Relaxed structures: Zr2V2C3

In Zr2V2C3, every C atom was replaced by B, Si or Ge. Each began in the structure of Zr2V2C3, and the atoms and the lattice relaxed within its symmetry.

Zr2V2C3 (C2/m), relaxed in PBEsol (GPAW):
{"group": "C2/m", "cell": {"a": 10.778, "b": 3.156, "c": 5.272, "beta": 108.23}, "sites": [["C", "2a", 0, 0, 0], ["C", "4i", 0.2478, 0, 0.7377], ["V", "4i", 0.151, 0, 0.3409], ["Zr", "4i", 0.1126, 0.5, 0.841]]}

Zr2V2B3 (C2/m), relaxed in PBEsol (GPAW):
{"group": "C2/m", "cell": {"a": 10.714, "b": 3.351, "c": 5.386, "beta": 105.11}, "sites": [["B", "2a", 0, 0, 0], ["B", "4i", 0.2428, 0.5, 0.2697], ["V", "4i", 0.1408, 0, 0.351], ["Zr", "4i", 0.1137, 0.5, 0.8359]]}

Zr2V2Si3 (C2/m), relaxed in PBEsol (GPAW):
{"group": "C2/m", "cell": {"a": 9.833, "b": 3.549, "c": 6.824, "beta": 113.53}, "sites": [["Si", "2a", 0, 0, 0], ["Si", "4i", 0.1722, 0.5, 0.2141], ["V", "4i", 0.129, 0, 0.4278], ["Zr", "4i", 0.1217, 0.5, 0.7825]]}

Zr2V2Ge3 (C2/m), relaxed in PBEsol (GPAW):
{"group": "C2/m", "cell": {"a": 10.139, "b": 3.627, "c": 6.828, "beta": 112.02}, "sites": [["Ge", "2a", 0, 0, 0], ["Ge", "4i", 0.1866, 0.5, 0.2115], ["V", "4i", 0.1304, 0, 0.426], ["Zr", "4i", 0.1079, 0.5, 0.7662]]}

Zr2V2B3 (C2/m), held on the lattice of Zr2V2C3, relaxed in r2SCAN (VASP):
{"group": "C2/m", "cell": {"a": 10.907, "b": 3.177, "c": 5.311, "beta": 108.84}, "sites": [["B", "2a", 0, 0, 0], ["B", "4i", 0.2446, 0.5, 0.2639], ["V", "4i", 0.1438, 0, 0.349], ["Zr", "4i", 0.1087, 0.5, 0.8213]]}

Zr2V2B3 (C2/m), held on the lattice of Zr2V2C3, relaxed in PBEsol (GPAW):
{"group": "C2/m", "cell": {"a": 10.777, "b": 3.156, "c": 5.272, "beta": 108.23}, "sites": [["B", "2a", 0, 0, 0], ["B", "4i", 0.2442, 0.5, 0.2609], ["V", "4i", 0.1428, 0, 0.3521], ["Zr", "4i", 0.1092, 0.5, 0.8215]]}
